Relaxed structures: GaSb/In0.1875Al0.8125As0.5625Sb0.4375 on GaSb(001)

Each layer is strained to the substrate's lattice, and an alloy is one quasirandom cell.

A superlattice of the two layers (Al20As13Ga24In4Sb35), relaxed in r2SCAN:
96
Lattice="8.6394 0 0 0 8.6394 0 0 0 35.6985" pbc="T T T"
Ga 0.003 0.088 0.702
Ga 8.611 4.225 0.728
Ga 4.312 0.008 0.768
Ga 4.342 4.306 0.845
Sb 2.142 0.024 2.275
Sb 6.493 0.02 2.267
Sb 2.13 4.3 2.283
Sb 6.505 4.3 2.329
Ga 6.483 2.144 3.841
Ga 2.154 2.161 3.83
Ga 2.13 6.482 3.787
Ga 6.506 6.495 3.802
Sb 4.316 6.483 5.306
Sb 0.002 2.155 5.363
Sb 4.317 2.157 5.352
Sb 0.002 6.487 5.355
Ga 0.002 0 6.884
Ga -0.001 4.322 6.879
Ga 4.32 4.33 6.862
Ga 4.318 8.63 6.865
Sb 2.163 4.324 8.401
Sb 6.477 4.325 8.404
Sb 2.162 8.637 8.398
Sb 6.478 8.638 8.4
Ga 2.16 2.156 9.924
Ga 6.481 2.159 9.931
Ga 2.159 6.486 9.928
Ga 6.483 6.485 9.935
Sb 4.317 6.495 11.449
Sb 4.317 2.149 11.451
Sb 0.005 2.16 11.467
Sb 0.006 6.485 11.463
Ga 4.309 4.323 12.944
Ga 4.32 0.001 13.001
Ga 0.013 4.327 12.994
Ga 0.002 8.638 13.005
Sb 2.164 -0.001 14.539
Sb 2.189 4.329 14.515
Sb 6.455 4.329 14.464
Sb 6.479 8.638 14.534
Ga 6.462 2.198 16.009
Ga 6.451 6.449 16.033
Ga 2.183 2.173 16.05
Ga 2.194 6.477 16.074
Sb 8.625 2.263 17.511
Sb 8.624 6.382 17.522
Sb 4.343 2.169 17.588
Sb 4.345 6.488 17.645
In 8.545 0.007 19.115
Al 4.434 0.039 19.176
Al 4.327 4.3 19.171
Al 8.632 4.319 19.176
As 2.162 4.301 20.499
As 6.475 4.304 20.499
Sb 2.227 0.028 20.665
As 6.41 0.041 20.675
Al 6.452 6.436 21.845
Al 2.183 6.324 21.947
Al 6.531 2.238 21.959
Al 2.082 2.329 22.03
As 8.61 2.344 23.353
Sb 8.603 6.356 23.374
Sb 4.325 2.232 23.501
Sb 4.354 6.409 23.473
In 8.613 0.127 24.788
Al 4.342 8.63 24.93
Al 8.602 4.233 24.983
Al 4.346 4.329 25.118
As 2.128 4.366 26.328
As 6.504 4.274 26.413
Sb 2.193 8.565 26.446
Sb 6.442 0.026 26.534
Al 6.574 6.309 27.835
Al 6.473 2.314 27.945
Al 2.059 6.314 27.855
In 2.187 2.274 27.957
As 8.622 6.302 29.228
As 8.534 2.301 29.307
Sb 4.336 6.412 29.322
As 4.447 2.236 29.401
In 8.546 8.61 30.59
Al 4.453 0.11 30.697
Al 8.608 4.312 30.736
Al 4.351 4.222 30.866
Sb 2.225 0.029 32.142
As 2.118 4.268 32.094
As 6.43 0.02 32.181
As 6.521 4.302 32.152
Al 6.468 6.469 33.43
Al 6.584 2.176 33.52
Al 2.166 6.346 33.465
Al 2.032 2.271 33.589
Sb 4.325 2.192 34.977
As 8.613 2.17 34.983
Sb 4.326 6.441 34.997
Sb 8.628 6.468 34.966
